Relaxed surfaces of NiGeSb (P21/c)

Miller indices refer to the conventional cell with roughly a = 6.2 Å, b = 6.2 Å, c = 6.2 Å, beta = 117.0°. A slab's termination, or an adsorbate's site, needn't be the most stable one. Unless it was free, the lattice is the bulk crystal's, which may come from another functional.

A (100) slab (8 Ge, 8 Ni and 8 Sb atoms), relaxed in RPBE:
24
Lattice="6.2935 0 0 0 6.47 0 0 0 23.7132" pbc="T T F"
Sb 4.036 1.214 7.148
Sb 5.405 4.449 7.148
Ni 0.024 2.185 7.967
Ni 3.123 5.42 7.967
Ge 2.261 3.182 8.136
Ge 0.886 6.417 8.136
Ge 5.337 3.226 9.859
Ge 4.103 6.461 9.859
Ni 6.268 0.968 10.289
Ni 3.172 4.203 10.289
Sb 2.337 1.846 10.97
Sb 0.81 5.081 10.97
Sb 5.483 1.389 12.743
Sb 3.957 4.624 12.743
Ni 3.121 2.267 13.424
Ni 0.025 5.502 13.424
Ge 2.19 0.009 13.854
Ge 0.957 3.244 13.854
Ge 5.408 0.053 15.577
Ge 4.032 3.288 15.577
Ni 3.17 1.05 15.746
Ni 6.27 4.285 15.746
Sb 0.889 2.021 16.565
Sb 2.258 5.256 16.565

A (100) slab with H added as an adsorbate (8 Ge, 1 H, 8 Ni and 8 Sb atoms), relaxed in RPBE with the first 14 atoms held:
25
Lattice="6.2935 0 0 0 6.47 0 0 0 23.7132" pbc="T T F"
Sb 4.036 1.214 5.898
Sb 5.405 4.449 5.898
Ni 0.024 2.185 6.717
Ni 3.123 5.42 6.717
Ge 2.261 3.182 6.886
Ge 0.886 6.417 6.886
Ge 5.337 3.226 8.609
Ge 4.103 6.461 8.609
Ni 6.268 0.968 9.039
Ni 3.172 4.203 9.039
Sb 2.337 1.846 9.72
Sb 0.81 5.081 9.72
Sb 5.483 1.389 11.493
Sb 3.957 4.624 11.493
Ni 3.127 2.273 12.188
Ni 0.022 5.483 12.181
Ge 2.184 0.014 12.601
Ge 0.969 3.226 12.643
Ge 5.252 6.444 14.274
Ge 3.907 3.291 14.381
Ni 6.159 4.225 14.499
Ni 3.027 1.047 14.568
Sb 0.628 1.926 15.317
Sb 2.091 5.21 15.345
H 3.568 1.955 15.724

A (100) slab with H added as an adsorbate (8 Ge, 1 H, 8 Ni and 8 Sb atoms), relaxed in RPBE with the first 14 atoms held:
25
Lattice="6.2935 0 0 0 6.47 0 0 0 23.7132" pbc="T T F"
Sb 4.036 1.214 5.898
Sb 5.405 4.449 5.898
Ni 0.024 2.185 6.717
Ni 3.123 5.42 6.717
Ge 2.261 3.182 6.886
Ge 0.886 6.417 6.886
Ge 5.337 3.226 8.609
Ge 4.103 6.461 8.609
Ni 6.268 0.968 9.039
Ni 3.172 4.203 9.039
Sb 2.337 1.846 9.72
Sb 0.81 5.081 9.72
Sb 5.483 1.389 11.493
Sb 3.957 4.624 11.493
Ni 3.132 2.285 12.183
Ni 0.032 5.492 12.192
Ge 2.17 0.09 12.523
Ge 0.943 3.234 12.577
Ge 4.171 3.137 14.32
Ge 5.465 6.415 14.372
Ni 3.218 0.922 14.482
Ni 0.05 4.171 14.553
Sb 0.965 1.892 15.317
Sb 2.378 5.08 15.307
H 2.72 5.055 17.011

A (100) slab with CO added as an adsorbate (1 C, 8 Ge, 8 Ni, 1 O and 8 Sb atoms), relaxed in RPBE with the first 14 atoms held:
26
Lattice="6.2935 0 0 0 6.47 0 0 0 23.7132" pbc="T T F"
Sb 4.036 1.214 5.898
Sb 5.405 4.449 5.898
Ni 0.024 2.185 6.717
Ni 3.123 5.42 6.717
Ge 2.261 3.182 6.886
Ge 0.886 6.417 6.886
Ge 5.337 3.226 8.609
Ge 4.103 6.461 8.609
Ni 6.268 0.968 9.039
Ni 3.172 4.203 9.039
Sb 2.337 1.846 9.72
Sb 0.81 5.081 9.72
Sb 5.483 1.389 11.493
Sb 3.957 4.624 11.493
Ni 3.111 2.26 12.165
Ni 0.031 5.477 12.238
Ge 2.206 6.459 12.603
Ge 0.941 3.224 12.715
Ge 4.115 3.239 14.229
Ge 5.544 0.144 14.262
Ni 3.305 1.014 14.457
Ni 0.053 4.308 14.727
Sb 2.542 5.223 15.313
Sb 1.086 1.92 15.376
C 5.925 4.602 16.438
O 5.694 4.738 17.566
